Relaxed structures from a DFT study of atomic H adsorbed on Ru(0001) precovered with 5.9 CH3 per nm²

They can include metastable forms and reference structures, such as a clean host or a free molecule. Learned potentials proposed many of the starting structures, and made any amorphous part.

A slab (C6H19Ru64), relaxed in rev-vdW-DF2 with the first 32 atoms held:
89
Lattice="10.8425 0 0 -5.4212 9.3898 0 0 0 22.5" pbc="T T F"
Ru 0 1.565 6
Ru 2.711 1.565 6
Ru 5.421 1.565 6
Ru 8.132 1.565 6
Ru -1.355 3.912 6
Ru 1.355 3.912 6
Ru 4.066 3.912 6
Ru 6.777 3.912 6
Ru -2.711 6.26 6
Ru 0 6.26 6
Ru 2.711 6.26 6
Ru 5.421 6.26 6
Ru -4.066 8.607 6
Ru -1.355 8.607 6
Ru 1.355 8.607 6
Ru 4.066 8.607 6
Ru 1.355 0.783 8.138
Ru 4.066 0.783 8.138
Ru 6.777 0.783 8.138
Ru 9.487 0.783 8.138
Ru 0 3.13 8.138
Ru 2.711 3.13 8.138
Ru 5.421 3.13 8.138
Ru 8.132 3.13 8.138
Ru -1.355 5.477 8.138
Ru 1.355 5.477 8.138
Ru 4.066 5.477 8.138
Ru 6.777 5.477 8.138
Ru -2.711 7.825 8.138
Ru 0 7.825 8.138
Ru 2.711 7.825 8.138
Ru 5.421 7.825 8.138
Ru -1.349 3.908 10.249
Ru 4.08 8.606 10.243
Ru 0.008 1.572 10.262
Ru 2.722 1.574 10.264
Ru 5.435 1.554 10.261
Ru 8.131 1.56 10.263
Ru 1.376 3.902 10.287
Ru 4.063 3.902 10.264
Ru 6.784 3.901 10.269
Ru -2.696 6.255 10.251
Ru -0.003 6.269 10.274
Ru 2.71 6.253 10.259
Ru 5.433 6.264 10.264
Ru -4.063 8.594 10.264
Ru -1.345 8.605 10.252
Ru 1.35 8.608 10.269
Ru 9.484 0.743 12.335
Ru 1.403 0.76 12.316
Ru 6.794 0.777 12.338
Ru -0.027 3.15 12.337
Ru 8.162 3.11 12.344
Ru -1.374 5.43 12.327
Ru 1.329 5.505 12.332
Ru 4.105 5.454 12.32
Ru 6.745 5.467 12.32
Ru -2.704 7.846 12.323
Ru 5.397 7.843 12.339
Ru 2.756 7.865 12.313
Ru 4.043 0.738 12.366
Ru 2.69 3.139 12.393
Ru 5.435 3.171 12.365
Ru 0.051 7.782 12.369
H 5.455 1.543 13.374
C -1.386 3.873 14.067
C 5.45 4.772 14.061
C 4.147 8.62 14.078
C -2.74 9.313 14.054
C 0.626 6.879 14.257
H 1.758 0.427 14.448
H 4.549 5.321 14.45
H 1.121 5.859 14.358
H -2.779 8.251 14.432
H 9.59 0.267 14.502
C 2.55 3.203 14.537
H 8.568 3.328 14.486
H -0.487 3.381 14.514
H -1.432 4.904 14.496
H 6.343 5.333 14.454
H 5.073 8.113 14.468
H 3.542 0.401 14.572
H 5.452 3.783 14.569
H 3.288 8.099 14.552
H -0.327 6.766 14.8
H 1.28 7.561 14.821
H 1.647 2.695 14.91
H 2.544 4.234 14.923
H 3.43 2.685 14.95

A slab (C6H19Ru64), relaxed in rev-vdW-DF2 with the first 32 atoms held:
89
Lattice="10.8425 0 0 -5.4212 9.3898 0 0 0 22.5" pbc="T T F"
Ru 0 1.565 6
Ru 2.711 1.565 6
Ru 5.421 1.565 6
Ru 8.132 1.565 6
Ru -1.355 3.912 6
Ru 1.355 3.912 6
Ru 4.066 3.912 6
Ru 6.777 3.912 6
Ru -2.711 6.26 6
Ru 0 6.26 6
Ru 2.711 6.26 6
Ru 5.421 6.26 6
Ru -4.066 8.607 6
Ru -1.355 8.607 6
Ru 1.355 8.607 6
Ru 4.066 8.607 6
Ru 1.355 0.783 8.138
Ru 4.066 0.783 8.138
Ru 6.777 0.783 8.138
Ru 9.487 0.783 8.138
Ru 0 3.13 8.138
Ru 2.711 3.13 8.138
Ru 5.421 3.13 8.138
Ru 8.132 3.13 8.138
Ru -1.355 5.477 8.138
Ru 1.355 5.477 8.138
Ru 4.066 5.477 8.138
Ru 6.777 5.477 8.138
Ru -2.711 7.825 8.138
Ru 0 7.825 8.138
Ru 2.711 7.825 8.138
Ru 5.421 7.825 8.138
Ru 5.425 6.258 10.245
Ru 0.009 1.564 10.259
Ru 2.713 1.556 10.258
Ru 5.431 1.559 10.252
Ru 8.132 1.573 10.262
Ru -1.349 3.889 10.271
Ru 1.346 3.906 10.263
Ru 4.068 3.921 10.266
Ru 6.798 3.905 10.268
Ru -2.72 6.258 10.262
Ru 0.021 6.264 10.272
Ru 2.711 6.254 10.274
Ru -4.066 8.62 10.264
Ru -1.348 8.603 10.261
Ru 1.358 8.606 10.265
Ru 4.078 8.6 10.281
Ru 1.359 0.78 12.331
Ru 4.068 0.822 12.33
Ru 6.81 0.75 12.337
Ru 2.75 3.093 12.317
Ru 5.407 3.106 12.306
Ru -1.372 5.511 12.291
Ru 4.088 5.509 12.339
Ru 6.733 5.493 12.333
Ru -2.676 7.833 12.332
Ru -0.041 7.805 12.341
Ru 2.696 7.857 12.339
Ru 9.466 0.783 12.356
Ru 0.047 3.185 12.376
Ru 8.128 3.154 12.386
Ru 1.36 5.438 12.351
Ru 5.451 7.794 12.376
H 0.07 0.021 13.405
C 4.085 2.338 14.055
C 5.413 6.189 14.086
C -1.38 7.115 14.062
C 2.613 9.362 14.067
C 0.583 4.18 14.242
H 1.197 5.148 14.336
H 7.108 0.434 14.499
H 8.895 0.497 14.538
H 4.107 1.304 14.489
H 3.215 2.851 14.525
H 4.999 2.855 14.45
C 8.06 3.266 14.534
H 4.497 5.644 14.452
H 6.288 5.624 14.497
H -1.422 6.096 14.503
H -0.469 7.61 14.493
H -2.255 7.677 14.484
H 2.632 8.304 14.454
H 5.407 7.177 14.595
H 1.176 3.445 14.808
H -0.339 4.394 14.799
H 8.942 2.739 14.929
H 7.155 2.783 14.934
H 8.084 4.301 14.911

A slab (C6H19Ru64), relaxed in rev-vdW-DF2 with the first 32 atoms held:
89
Lattice="10.8425 0 0 -5.4212 9.3898 0 0 0 22.5" pbc="T T F"
Ru 0 1.565 6
Ru 2.711 1.565 6
Ru 5.421 1.565 6
Ru 8.132 1.565 6
Ru -1.355 3.912 6
Ru 1.355 3.912 6
Ru 4.066 3.912 6
Ru 6.777 3.912 6
Ru -2.711 6.26 6
Ru 0 6.26 6
Ru 2.711 6.26 6
Ru 5.421 6.26 6
Ru -4.066 8.607 6
Ru -1.355 8.607 6
Ru 1.355 8.607 6
Ru 4.066 8.607 6
Ru 1.355 0.783 8.138
Ru 4.066 0.783 8.138
Ru 6.777 0.783 8.138
Ru 9.487 0.783 8.138
Ru 0 3.13 8.138
Ru 2.711 3.13 8.138
Ru 5.421 3.13 8.138
Ru 8.132 3.13 8.138
Ru -1.355 5.477 8.138
Ru 1.355 5.477 8.138
Ru 4.066 5.477 8.138
Ru 6.777 5.477 8.138
Ru -2.711 7.825 8.138
Ru 0 7.825 8.138
Ru 2.711 7.825 8.138
Ru 5.421 7.825 8.138
Ru 8.13 1.563 10.244
Ru -2.705 6.256 10.243
Ru 5.43 1.55 10.264
Ru 0.016 1.558 10.259
Ru 2.713 1.565 10.252
Ru -1.342 3.906 10.275
Ru 1.352 3.905 10.263
Ru 4.064 3.925 10.265
Ru 6.78 3.919 10.264
Ru 2.727 6.25 10.261
Ru 0.003 6.25 10.28
Ru 5.413 6.251 10.286
Ru -4.048 8.616 10.275
Ru -1.358 8.602 10.251
Ru 1.352 8.611 10.266
Ru 4.077 8.602 10.26
Ru 4.064 0.808 12.325
Ru 6.804 0.802 12.341
Ru 9.443 0.823 12.316
Ru 0.017 3.123 12.33
Ru 2.724 3.089 12.344
Ru 5.382 3.107 12.313
Ru 8.131 3.085 12.338
Ru 6.809 5.491 12.332
Ru -2.68 7.785 12.328
Ru 0.04 7.824 12.334
Ru 2.674 7.807 12.316
Ru 5.456 7.851 12.328
Ru 1.309 0.744 12.367
Ru -1.387 5.459 12.377
Ru 1.363 5.504 12.36
Ru 4.09 5.486 12.393
H -0.019 4.616 13.41
C 4.04 2.291 14.038
C 8.057 1.581 14.084
C -2.721 6.253 14.085
C 1.362 7.143 14.063
C -4.705 9.262 14.262
H 5.642 8.242 14.364
H 7.13 1.076 14.475
H 4.045 1.254 14.471
H 8.035 2.618 14.507
H 3.133 2.798 14.467
H 4.929 2.818 14.47
C 4.213 5.549 14.539
H 7.175 5.792 14.471
H -2.718 7.311 14.457
H 0.443 7.667 14.452
H 2.235 7.714 14.476
H 8.916 1.06 14.559
H -1.892 5.744 14.619
H 1.385 6.143 14.55
H 0.06 0.557 14.818
H -3.756 9.154 14.812
H 5.111 5.035 14.915
H 4.225 6.581 14.921
H 3.328 5.039 14.953

A slab (C6H19Ru64), relaxed in rev-vdW-DF2 with the first 32 atoms held:
89
Lattice="10.8425 0 0 -5.4212 9.3898 0 0 0 22.5" pbc="T T F"
Ru 0 1.565 6
Ru 2.711 1.565 6
Ru 5.421 1.565 6
Ru 8.132 1.565 6
Ru -1.355 3.912 6
Ru 1.355 3.912 6
Ru 4.066 3.912 6
Ru 6.777 3.912 6
Ru -2.711 6.26 6
Ru 0 6.26 6
Ru 2.711 6.26 6
Ru 5.421 6.26 6
Ru -4.066 8.607 6
Ru -1.355 8.607 6
Ru 1.355 8.607 6
Ru 4.066 8.607 6
Ru 1.355 0.783 8.138
Ru 4.066 0.783 8.138
Ru 6.777 0.783 8.138
Ru 9.487 0.783 8.138
Ru 0 3.13 8.138
Ru 2.711 3.13 8.138
Ru 5.421 3.13 8.138
Ru 8.132 3.13 8.138
Ru -1.355 5.477 8.138
Ru 1.355 5.477 8.138
Ru 4.066 5.477 8.138
Ru 6.777 5.477 8.138
Ru -2.711 7.825 8.138
Ru 0 7.825 8.138
Ru 2.711 7.825 8.138
Ru 5.421 7.825 8.138
Ru 0.003 1.554 10.24
Ru 5.431 1.555 10.239
Ru -0.01 6.264 10.25
Ru 2.72 1.551 10.292
Ru 8.142 1.552 10.287
Ru -1.343 3.922 10.268
Ru 1.357 3.905 10.264
Ru 4.078 3.92 10.267
Ru 6.78 3.905 10.259
Ru -2.69 6.253 10.263
Ru 2.734 6.256 10.268
Ru 5.413 6.264 10.25
Ru -4.061 8.607 10.276
Ru -1.36 8.613 10.267
Ru 1.361 8.607 10.269
Ru 4.064 8.613 10.265
Ru 6.768 0.785 12.344
Ru 9.517 0.784 12.349
Ru 0.019 3.083 12.322
Ru 5.435 3.085 12.321
Ru 2.751 3.163 12.339
Ru 8.176 3.161 12.331
Ru 1.322 5.52 12.301
Ru 6.742 5.519 12.302
Ru 0.018 7.794 12.327
Ru 2.671 7.804 12.338
Ru 5.422 7.793 12.334
Ru 1.333 0.797 12.372
Ru 4.113 0.799 12.372
Ru -1.385 5.411 12.371
Ru 4.036 5.404 12.367
Ru -2.749 7.783 12.364
H 2.739 0.033 13.368
C 1.271 7.072 14.047
C -0.008 1.52 14.084
C 5.543 1.548 14.085
C 6.652 6.998 14.061
H 2.926 3.5 14.343
H 8.362 3.503 14.343
C -1.901 4.49 14.264
C 3.525 4.475 14.261
H 6.467 1.008 14.447
H 9.869 1.048 14.434
H 5.753 7.579 14.425
H -0.001 2.556 14.498
H 5.627 2.578 14.504
H 1.201 6.044 14.476
H 6.514 5.968 14.472
H 0.389 7.629 14.469
H 2.189 7.555 14.48
H 0.805 0.979 14.613
H 4.68 1.06 14.588
H -3.301 7.442 14.566
H -0.963 4.287 14.803
H 4.461 4.252 14.796
H -2.501 5.193 14.856
H 2.94 5.186 14.86

A slab (C6H19Ru64), relaxed in rev-vdW-DF2 with the first 32 atoms held:
89
Lattice="10.8425 0 0 -5.4212 9.3898 0 0 0 22.5" pbc="T T F"
Ru 0 1.565 6
Ru 2.711 1.565 6
Ru 5.421 1.565 6
Ru 8.132 1.565 6
Ru -1.355 3.912 6
Ru 1.355 3.912 6
Ru 4.066 3.912 6
Ru 6.777 3.912 6
Ru -2.711 6.26 6
Ru 0 6.26 6
Ru 2.711 6.26 6
Ru 5.421 6.26 6
Ru -4.066 8.607 6
Ru -1.355 8.607 6
Ru 1.355 8.607 6
Ru 4.066 8.607 6
Ru 1.355 0.783 8.138
Ru 4.066 0.783 8.138
Ru 6.777 0.783 8.138
Ru 9.487 0.783 8.138
Ru 0 3.13 8.138
Ru 2.711 3.13 8.138
Ru 5.421 3.13 8.138
Ru 8.132 3.13 8.138
Ru -1.355 5.477 8.138
Ru 1.355 5.477 8.138
Ru 4.066 5.477 8.138
Ru 6.777 5.477 8.138
Ru -2.711 7.825 8.138
Ru 0 7.825 8.138
Ru 2.711 7.825 8.138
Ru 5.421 7.825 8.138
Ru 0.002 1.559 10.239
Ru -2.708 6.257 10.237
Ru 2.722 1.559 10.272
Ru 5.42 1.553 10.267
Ru 8.142 1.558 10.262
Ru -1.335 3.918 10.271
Ru 1.371 3.914 10.291
Ru 4.061 3.907 10.266
Ru 6.782 3.923 10.264
Ru 5.428 6.245 10.267
Ru 0.011 6.264 10.274
Ru 2.716 6.254 10.264
Ru -4.055 8.607 10.264
Ru -1.343 8.596 10.255
Ru 1.346 8.601 10.263
Ru 4.064 8.608 10.266
Ru 1.308 0.795 12.322
Ru 6.786 0.825 12.323
Ru 9.507 0.799 12.336
Ru 5.477 3.134 12.311
Ru 8.101 3.111 12.314
Ru 1.353 5.464 12.332
Ru 4.057 5.51 12.341
Ru 6.818 5.498 12.344
Ru -2.701 7.801 12.331
Ru 2.736 7.804 12.328
Ru 5.385 7.794 12.313
Ru 4.027 0.816 12.358
Ru 0.02 3.09 12.368
Ru 2.73 3.093 12.364
Ru -1.381 5.508 12.37
Ru 0.025 7.857 12.386
H 0.004 4.694 13.402
C -0.073 1.479 14.09
C 6.851 2.399 14.06
C -2.76 6.297 14.069
C 4.058 7.042 14.057
C 3.467 1.71 14.258
H 9.832 0.964 14.45
H 2.951 2.727 14.368
H -2.811 7.363 14.434
H 0.767 0.887 14.519
H 6.8 1.37 14.496
H 7.763 2.881 14.499
H 5.986 2.975 14.473
H 7.156 5.797 14.466
H 4.061 6.003 14.485
H 3.17 7.557 14.503
H 4.962 7.553 14.48
C 0.188 7.918 14.537
H -0.06 2.473 14.586
H -1.899 5.833 14.596
H 2.8 1.01 14.783
H 4.389 1.82 14.847
H 0.392 6.901 14.909
H 0.992 8.579 14.894
H -0.762 8.275 14.964
